Relaxed structures from a DFT study of N on Sb's site at the intrinsic stacking fault on (111) in AlSb (F-43m)

They can include metastable forms, forms that only their symmetry keeps from distorting, and reference structures, such as a clean host or a free molecule. Many lattices were held, and may come from another functional. Learned potentials proposed many of the starting structures, and made any amorphous part.

A periodic cell with the fault and a point defect at one site (96 Al, 1 N and 95 Sb atoms), relaxed in r2SCAN:
192
Lattice="13.1117 -7.5701 0 0 15.1401 0 0 0 28.5801" pbc="T T T"
Sb 0.094 0.055 2.486
Sb 4.277 0.055 2.486
Sb 2.186 3.677 2.487
Sb 10.934 -3.789 2.638
Sb 8.726 0.013 2.636
Sb 13.109 -0.019 2.636
Sb 6.549 3.781 2.638
Sb 10.945 3.793 2.636
Sb 4.374 7.551 2.636
Sb 8.757 7.583 2.636
Sb 2.186 11.364 2.638
Sb 6.538 11.363 2.636
Al 6.49 -1.222 3.434
Al 2.186 6.232 3.435
Al 10.994 6.348 3.434
Al 8.74 -5.031 3.527
Al 10.913 -1.268 3.527
Al 2.186 -1.24 3.525
Al 0.018 2.514 3.525
Al 4.354 2.514 3.526
Al 8.743 2.539 3.527
Al 6.57 6.303 3.527
Al 0.013 10.085 3.527
Al 4.358 10.085 3.527
Sb 6.521 -1.241 6.141
Sb 2.186 6.269 6.141
Sb 10.962 6.329 6.141
Sb 8.736 -5.04 6.207
Sb 2.186 -1.257 6.204
Sb 10.919 -1.259 6.207
Sb 0.004 2.522 6.204
Sb 4.367 2.522 6.204
Sb 8.747 2.53 6.207
Sb 6.564 6.311 6.207
Sb 0.002 10.086 6.207
Sb 4.368 10.086 6.207
Al 10.928 -6.306 7.092
Al 4.369 -2.522 7.092
Al 8.713 -2.506 7.072
Al 2.186 1.262 7.109
Al 6.555 1.264 7.092
Al 10.927 1.262 7.107
Al 0 5.046 7.092
Al 4.372 5.046 7.093
Al 8.77 5.064 7.072
Al 2.186 8.799 7.072
Al 6.556 8.832 7.107
Al 0.002 12.618 7.092
Sb 4.372 -2.523 9.775
Sb 8.728 -2.516 9.762
Sb 2.185 1.262 9.787
Sb 6.557 1.26 9.775
Sb 10.926 1.262 9.789
Sb 0.001 5.048 9.775
Sb 4.37 5.049 9.776
Sb 13.11 5.047 9.775
Sb 8.754 5.054 9.761
Sb 2.185 8.817 9.762
Sb 6.556 8.832 9.789
Sb 10.926 8.83 9.775
Al 6.556 -3.782 10.689
Al 10.919 -3.781 10.668
Al -0.001 0 10.686
Al 4.372 0 10.686
Al 8.739 -0.001 10.689
Al 2.185 3.787 10.686
Al 6.563 3.79 10.668
Al 10.927 3.788 10.689
Al 0.002 7.569 10.689
Al 4.369 7.569 10.689
Al 8.743 7.57 10.689
Al 2.185 11.347 10.668
Sb 6.558 -3.781 13.384
Sb 10.926 -3.785 13.367
Sb 4.372 -0.001 13.379
Sb 8.739 -0.004 13.384
Sb 2.185 3.787 13.379
Sb 6.556 3.785 13.367
Sb 10.923 3.789 13.384
Sb 0.004 7.571 13.384
Sb 4.366 7.571 13.384
Sb 8.743 7.566 13.384
Sb 13.11 7.569 13.379
Sb 2.185 11.355 13.367
Al 10.927 -6.305 14.287
Al 8.748 -2.528 14.297
Al 13.109 -2.526 14.287
Al 2.185 1.262 14.282
Al 6.554 1.265 14.287
Al 10.926 1.262 14.283
Al 4.372 5.044 14.288
Al 8.733 5.042 14.297
Al 2.185 8.841 14.297
Al 6.555 8.832 14.283
Al 0.002 12.616 14.287
Al 4.367 12.616 14.287
Sb 10.929 -6.309 16.983
Sb 4.37 -2.52 16.983
Sb 8.761 -2.534 16.995
Sb 2.185 1.262 16.974
Sb 6.553 1.261 16.983
Sb 10.926 1.262 16.973
Sb 0.002 5.045 16.983
Sb 4.368 5.045 16.983
Sb 8.722 5.036 16.995
Sb 6.556 8.832 16.974
Sb 2.185 8.854 16.995
Sb 0 12.62 16.983
Al 6.56 -3.785 17.875
Al 10.948 -3.797 17.918
Al 0.005 0.003 17.884
Al 4.366 0.003 17.884
Al 8.744 -0.003 17.875
Al 2.185 3.78 17.884
Al 6.534 3.773 17.918
Al 10.922 3.785 17.875
Al 0.002 7.574 17.875
Al 4.369 7.574 17.875
Al 8.739 7.567 17.875
Al 2.185 11.38 17.918
Sb 6.563 -3.785 20.552
Sb 10.971 -3.811 20.613
Sb 0.003 0.002 20.57
Sb 4.367 0.002 20.57
Sb 8.745 -0.006 20.552
Sb 2.185 3.781 20.57
Sb 6.511 3.759 20.614
Sb 10.919 3.784 20.552
Sb 0.003 7.577 20.552
Sb 4.367 7.577 20.552
Sb 8.737 7.564 20.552
Sb 2.185 11.407 20.613
Al 8.749 -5.052 21.449
Al 6.558 -1.262 21.448
Al 10.935 -1.265 21.449
Al 8.734 2.518 21.449
Al 2.185 6.311 21.448
Al 6.548 6.305 21.449
Al 10.925 6.308 21.448
Al -0.001 10.103 21.449
Al 4.372 10.103 21.449
Al 2.185 -1.194 21.545
Al 0.058 2.49 21.545
Al 4.312 2.49 21.546
Sb 8.746 -5.049 24.124
Sb 6.543 -1.254 24.121
Sb 10.931 -1.264 24.125
Sb 8.737 2.521 24.124
Sb 2.186 6.294 24.121
Sb 6.551 6.306 24.125
Sb 10.939 6.316 24.121
Sb 0.001 10.099 24.124
Sb 4.371 10.099 24.125
Sb 2.186 -1.142 24.268
Sb 0.104 2.464 24.268
Sb 4.268 2.464 24.269
Al 10.944 -6.294 25.015
Al 8.732 -2.517 24.995
Al 13.108 -2.545 25.015
Al 6.54 1.276 25.015
Al 10.927 1.262 25.013
Al 4.375 5.025 25.015
Al 8.751 5.053 24.995
Al 2.186 8.821 24.995
Al 6.556 8.832 25.013
Al 0.021 12.625 25.015
Al 4.35 12.625 25.015
Al 2.186 1.262 25.634
Sb 11.109 -6.312 27.677
Sb 8.727 -2.515 27.669
Sb 4.283 -2.363 27.677
N 2.186 1.262 27.671
Sb 6.374 1.259 27.677
Sb 10.927 1.262 27.686
Sb 0.095 4.891 27.677
Sb 4.277 4.891 27.677
Sb 8.756 5.056 27.669
Sb 2.186 8.816 27.669
Sb 6.556 8.832 27.686
Sb 0.089 12.777 27.677
Al 0.515 0.298 28.349
Al 3.857 0.298 28.349
Al 2.186 3.191 28.349
Al 10.932 -3.787 28.537
Al 6.491 -3.717 28.547
Al 8.651 0.024 28.547
Al 6.552 3.783 28.537
Al 10.993 3.853 28.547
Al 0.026 7.48 28.547
Al 4.346 7.48 28.547
Al 8.833 7.594 28.547
Al 2.186 11.361 28.537
